Ra2CaWO6 (Fm-3m)

The starting structure is a guess, made by putting other elements into another crystal's structure, with its cell estimated from like compounds, by learned potentials and a fit to DFT's volumes.

Method
We optimised the atoms and lattice with plane-wave r2SCAN in VASP, keeping the symmetry. We then ran the hybrid HSE06 (VASP) on the result. For comparison we relaxed it with PBEsol (VASP).

Computing times, on virtual CPUs of a shared Intel Xeon server
Method | k-points | One run
r2SCAN (VASP) | 6×6×6 | 3.5 min on 1 CPU
PBEsol (VASP) | 6×6×6 | 1.7 min on 1 CPU
MS0 (VASP) | 6×6×6 | 4.7 min on 1 CPU
HSE06 (VASP) | 3×3×3 | 4.8 min on 6 CPUs
One run is the wall time to compute the 10-atom cell from scratch, at fixed geometry with those k-points, plus any analysis of its bands, orbitals and charges, which differs between methods.

Spin-orbit coupling is left out of the properties listed below, though the crystal holds Ra and W.

Structure
The crystal is cubic (Fm-3m). Its primitive cell in fractional coordinates:
a, b, c = 6.025, 6.025, 6.025 Å; α, β, γ = 60°, 60°, 60°
O 0.7274 0.2726 0.2726
O 0.2726 0.7274 0.7274
O 0.2726 0.7274 0.2726
O 0.7274 0.2726 0.7274
O 0.2726 0.2726 0.7274
O 0.7274 0.7274 0.2726
Ca 0 0 0
W 0.5 0.5 0.5
Ra 0.25 0.25 0.25
Ra 0.75 0.75 0.75

Stability
At 0 K, PBEsol finds no imaginary vibration at the zone centre, though the machine-learned potential PET-MAD-S 1.6 finds it unstable, with imaginary vibration at the zone centre (down to 169i cm⁻¹).

Properties
Property | Method and value
Band gap (eV) | r2SCAN gives 3.24, HSE06 gives 4.23, PBEsol gives 2.80
Formation energy (eV/atom) | r2SCAN gives −3.041, PBEsol gives −2.865
Volume per atom (Å³) | r2SCAN gives 15.46, PBEsol gives 15.13
Mean static permittivity | PBEsol gives 27.4
Bulk modulus (GPa) | PBEsol gives 121

In r2SCAN the gap is nearly direct; the valence edge is mainly O p; the conduction edge is mainly W d. The machine-learned potential PET-MAD-S 1.6 disagrees on the bulk modulus, giving 90 GPa.